Relaxed structures from a DFT study of atomic I adsorbed on Al-terminated θ-CuAl2(001) precovered with 13.7 O per nm²

They can include metastable forms and reference structures, such as a clean host or a free molecule. Learned potentials proposed many of the starting structures, and made any amorphous part.

A slab (Al64Cu24IO20), relaxed in rev-vdW-DF2 with the first 48 atoms held:
109
Lattice="12.0884 0 0 0 12.0884 0 0 0 25" pbc="T T F"
Al 3.979 0.957 6
Al 10.023 0.957 6
Al 0.957 2.065 6
Al 7.001 2.065 6
Al 5.088 3.979 6
Al 11.132 3.979 6
Al 2.065 5.088 6
Al 8.11 5.088 6
Al 3.979 7.001 6
Al 10.023 7.001 6
Al 0.957 8.11 6
Al 7.001 8.11 6
Al 5.088 10.023 6
Al 11.132 10.023 6
Al 2.065 11.132 6
Al 8.11 11.132 6
Cu 0 0 7.218
Cu 6.044 0 7.218
Cu 3.022 3.022 7.218
Cu 9.066 3.022 7.218
Cu 0 6.044 7.218
Cu 6.044 6.044 7.218
Cu 3.022 9.066 7.218
Cu 9.066 9.066 7.218
Al 2.065 0.957 8.435
Al 8.11 0.957 8.435
Al 5.088 2.065 8.435
Al 11.132 2.065 8.435
Al 0.957 3.979 8.435
Al 7.001 3.979 8.435
Al 3.979 5.088 8.435
Al 10.023 5.088 8.435
Al 2.065 7.001 8.435
Al 8.11 7.001 8.435
Al 5.088 8.11 8.435
Al 11.132 8.11 8.435
Al 0.957 10.023 8.435
Al 7.001 10.023 8.435
Al 3.979 11.132 8.435
Al 10.023 11.132 8.435
Cu 0 0 9.653
Cu 6.044 0 9.653
Cu 3.022 3.022 9.653
Cu 9.066 3.022 9.653
Cu 0 6.044 9.653
Cu 6.044 6.044 9.653
Cu 3.022 9.066 9.653
Cu 9.066 9.066 9.653
Al 9.897 6.849 10.74
Al 3.808 6.993 10.743
Al 3.999 0.971 10.809
Al 7.013 2.034 10.817
Al 5.053 3.951 10.78
Al 0.907 8.143 10.835
Al 5.031 9.932 10.813
Al 10.113 0.878 10.851
Al 11.141 3.99 10.863
Al 2.022 4.926 10.931
Al 7.02 8.036 10.876
Al 11.064 10.094 10.923
Al 2.062 11.11 10.915
Al 1.071 1.97 11.027
Al 8.076 11.053 10.953
Al 7.896 4.919 11.079
Cu 9.247 2.822 12.01
Cu 12.051 5.975 12.03
Cu 5.689 6.135 12.041
Cu 2.97 9.034 12.011
Cu 6.017 11.855 12.01
Cu 3.164 2.957 12.089
Cu 9.026 8.826 12.069
Cu 0.056 12.037 12.081
O 7.442 5.119 12.976
Al 8.211 6.692 13.516
Al 5.125 1.799 13.554
O 4.791 0.078 13.737
Al 10.5 4.471 13.7
Al 4.025 10.603 13.673
Al 7.844 0.013 13.847
Al 7.3 3.433 13.802
Al 4.025 4.499 13.787
O 4.651 6.143 13.803
Al 4.015 7.761 13.821
O 9.812 9.127 13.845
Al 10.971 1.317 13.892
O 6.994 1.617 13.909
O 0.253 6.572 13.883
O 9.602 0.088 14.041
Al 1.501 3.113 14.036
O 9.093 3.372 14.019
Al 10.877 10.659 14.04
O 9.846 6.218 14.146
Al 10.981 7.747 14.131
Al 1.699 9.139 14.111
O 11.728 3.103 14.193
O 5.478 3.488 14.27
Al 1.435 0.12 14.404
O 4.972 9.201 14.427
O 12.087 9.211 14.522
O 2.352 4.657 14.648
O 7.322 7.632 14.649
Al 6.74 9.221 14.591
O 2.443 10.743 14.61
O 2.073 1.662 14.787
O 7.317 10.784 14.828
O 2.539 7.695 14.896
O 11.838 12.056 14.935
Al 1.536 6.213 15.053
I 0.235 6.133 17.227

A slab (Al64Cu24IO20), relaxed in rev-vdW-DF2 with the first 48 atoms held:
109
Lattice="12.0884 0 0 0 12.0884 0 0 0 25" pbc="T T F"
Al 3.979 0.957 6
Al 10.023 0.957 6
Al 0.957 2.065 6
Al 7.001 2.065 6
Al 5.088 3.979 6
Al 11.132 3.979 6
Al 2.065 5.088 6
Al 8.11 5.088 6
Al 3.979 7.001 6
Al 10.023 7.001 6
Al 0.957 8.11 6
Al 7.001 8.11 6
Al 5.088 10.023 6
Al 11.132 10.023 6
Al 2.065 11.132 6
Al 8.11 11.132 6
Cu 0 0 7.218
Cu 6.044 0 7.218
Cu 3.022 3.022 7.218
Cu 9.066 3.022 7.218
Cu 0 6.044 7.218
Cu 6.044 6.044 7.218
Cu 3.022 9.066 7.218
Cu 9.066 9.066 7.218
Al 2.065 0.957 8.435
Al 8.11 0.957 8.435
Al 5.088 2.065 8.435
Al 11.132 2.065 8.435
Al 0.957 3.979 8.435
Al 7.001 3.979 8.435
Al 3.979 5.088 8.435
Al 10.023 5.088 8.435
Al 2.065 7.001 8.435
Al 8.11 7.001 8.435
Al 5.088 8.11 8.435
Al 11.132 8.11 8.435
Al 0.957 10.023 8.435
Al 7.001 10.023 8.435
Al 3.979 11.132 8.435
Al 10.023 11.132 8.435
Cu 0 0 9.653
Cu 6.044 0 9.653
Cu 3.022 3.022 9.653
Cu 9.066 3.022 9.653
Cu 0 6.044 9.653
Cu 6.044 6.044 9.653
Cu 3.022 9.066 9.653
Cu 9.066 9.066 9.653
Al 9.897 6.849 10.739
Al 3.808 6.994 10.743
Al 10.113 0.877 10.85
Al 3.999 0.972 10.81
Al 7.012 2.034 10.817
Al 5.053 3.952 10.78
Al 0.908 8.143 10.835
Al 5.031 9.932 10.813
Al 11.141 3.989 10.862
Al 2.023 4.928 10.929
Al 7.019 8.038 10.874
Al 11.063 10.094 10.921
Al 2.063 11.111 10.914
Al 1.071 1.971 11.026
Al 8.076 11.054 10.954
Al 7.897 4.918 11.077
Cu 9.247 2.82 12.01
Cu 12.05 5.976 12.03
Cu 5.69 6.136 12.042
Cu 2.97 9.035 12.011
Cu 6.015 11.857 12.01
Cu 3.164 2.959 12.088
Cu 9.025 8.825 12.068
Cu 0.056 12.037 12.08
O 7.444 5.123 12.973
Al 8.213 6.695 13.515
Al 5.127 1.802 13.553
O 4.792 0.082 13.741
Al 10.502 4.475 13.698
Al 4.026 10.607 13.672
Al 7.844 0.016 13.845
Al 7.302 3.436 13.799
Al 4.026 4.503 13.784
O 4.651 6.147 13.803
Al 4.016 7.766 13.823
O 9.812 9.134 13.843
Al 10.968 1.324 13.887
O 6.994 1.62 13.909
O 0.255 6.579 13.883
O 9.602 0.093 14.04
Al 1.502 3.118 14.034
O 9.095 3.375 14.017
Al 10.877 10.666 14.037
O 9.848 6.222 14.146
Al 10.981 7.753 14.128
Al 1.699 9.144 14.109
O 11.73 3.109 14.191
O 5.48 3.492 14.268
Al 1.436 0.126 14.4
O 4.973 9.205 14.428
O 12.087 9.217 14.52
O 2.354 4.662 14.646
O 7.322 7.636 14.647
Al 6.741 9.225 14.59
O 2.443 10.748 14.608
O 2.073 1.667 14.786
O 7.319 10.788 14.827
O 2.539 7.7 14.896
O 11.838 12.064 14.93
Al 1.537 6.216 15.052
I 0.244 6.121 17.23

A slab (Al64Cu24IO20), relaxed in rev-vdW-DF2 with the first 48 atoms held:
109
Lattice="12.0884 0 0 0 12.0884 0 0 0 25" pbc="T T F"
Al 3.979 0.957 6
Al 10.023 0.957 6
Al 0.957 2.065 6
Al 7.001 2.065 6
Al 5.088 3.979 6
Al 11.132 3.979 6
Al 2.065 5.088 6
Al 8.11 5.088 6
Al 3.979 7.001 6
Al 10.023 7.001 6
Al 0.957 8.11 6
Al 7.001 8.11 6
Al 5.088 10.023 6
Al 11.132 10.023 6
Al 2.065 11.132 6
Al 8.11 11.132 6
Cu 0 0 7.218
Cu 6.044 0 7.218
Cu 3.022 3.022 7.218
Cu 9.066 3.022 7.218
Cu 0 6.044 7.218
Cu 6.044 6.044 7.218
Cu 3.022 9.066 7.218
Cu 9.066 9.066 7.218
Al 2.065 0.957 8.435
Al 8.11 0.957 8.435
Al 5.088 2.065 8.435
Al 11.132 2.065 8.435
Al 0.957 3.979 8.435
Al 7.001 3.979 8.435
Al 3.979 5.088 8.435
Al 10.023 5.088 8.435
Al 2.065 7.001 8.435
Al 8.11 7.001 8.435
Al 5.088 8.11 8.435
Al 11.132 8.11 8.435
Al 0.957 10.023 8.435
Al 7.001 10.023 8.435
Al 3.979 11.132 8.435
Al 10.023 11.132 8.435
Cu 0 0 9.653
Cu 6.044 0 9.653
Cu 3.022 3.022 9.653
Cu 9.066 3.022 9.653
Cu 0 6.044 9.653
Cu 6.044 6.044 9.653
Cu 3.022 9.066 9.653
Cu 9.066 9.066 9.653
Al 6.964 2.172 10.73
Al 6.957 8.204 10.715
Al 9.967 0.857 10.841
Al 11.079 3.877 10.844
Al 2.108 5.083 10.826
Al 11.08 9.904 10.834
Al 2.11 11.168 10.765
Al 3.977 1.079 10.894
Al 5.006 4.087 10.915
Al 9.966 6.908 10.852
Al 3.964 7.126 10.867
Al 5.047 10.138 10.866
Al 1.035 2.039 10.95
Al 8.056 4.891 10.997
Al 1.069 8.101 10.984
Al 8.06 10.938 10.983
Cu 6.174 0.19 11.976
Cu 0.004 5.942 12.005
Cu 6.13 6.242 11.973
Cu 12.075 11.969 11.999
Cu 9.034 2.755 12.123
Cu 8.983 8.813 12.102
Cu 3.094 9.308 12.091
Cu 3.037 3.123 12.161
Al 4.475 11.044 13.648
Al 4.51 5.014 13.693
O 5.522 0.435 13.779
Al 1.633 4.285 13.804
O 0.07 5.155 13.814
O 5.506 6.51 13.788
Al 1.637 10.298 13.772
O 0.057 11.157 13.78
Al 7.71 3.851 13.9
Al 7.656 9.878 13.899
Al 8.779 1.108 14.069
O 5.87 3.854 14.126
Al 8.789 7.234 14.077
O 5.81 9.873 14.137
Al 2.719 1.533 14.263
O 8.728 5.368 14.285
O 8.746 11.335 14.322
O 2.812 11.728 14.259
O 2.848 5.592 14.421
Al 5.635 2.057 14.566
Al 5.606 8.094 14.621
O 1.235 8.607 14.631
O 1.138 2.528 14.653
Al 10.574 5.234 14.678
Al 10.601 11.173 14.705
O 7.49 2.135 14.814
O 7.47 8.204 14.845
O 10.479 0.933 14.926
O 10.468 7.058 14.897
Al 11.485 2.379 14.966
Al 2.567 7.343 15.051
O 4.028 2.125 15.24
O 4.064 8.081 15.436
Al 11.664 8.318 15.384
O 10.658 3.74 15.552
O 10.816 9.775 15.691
I 0.938 6.821 17.218
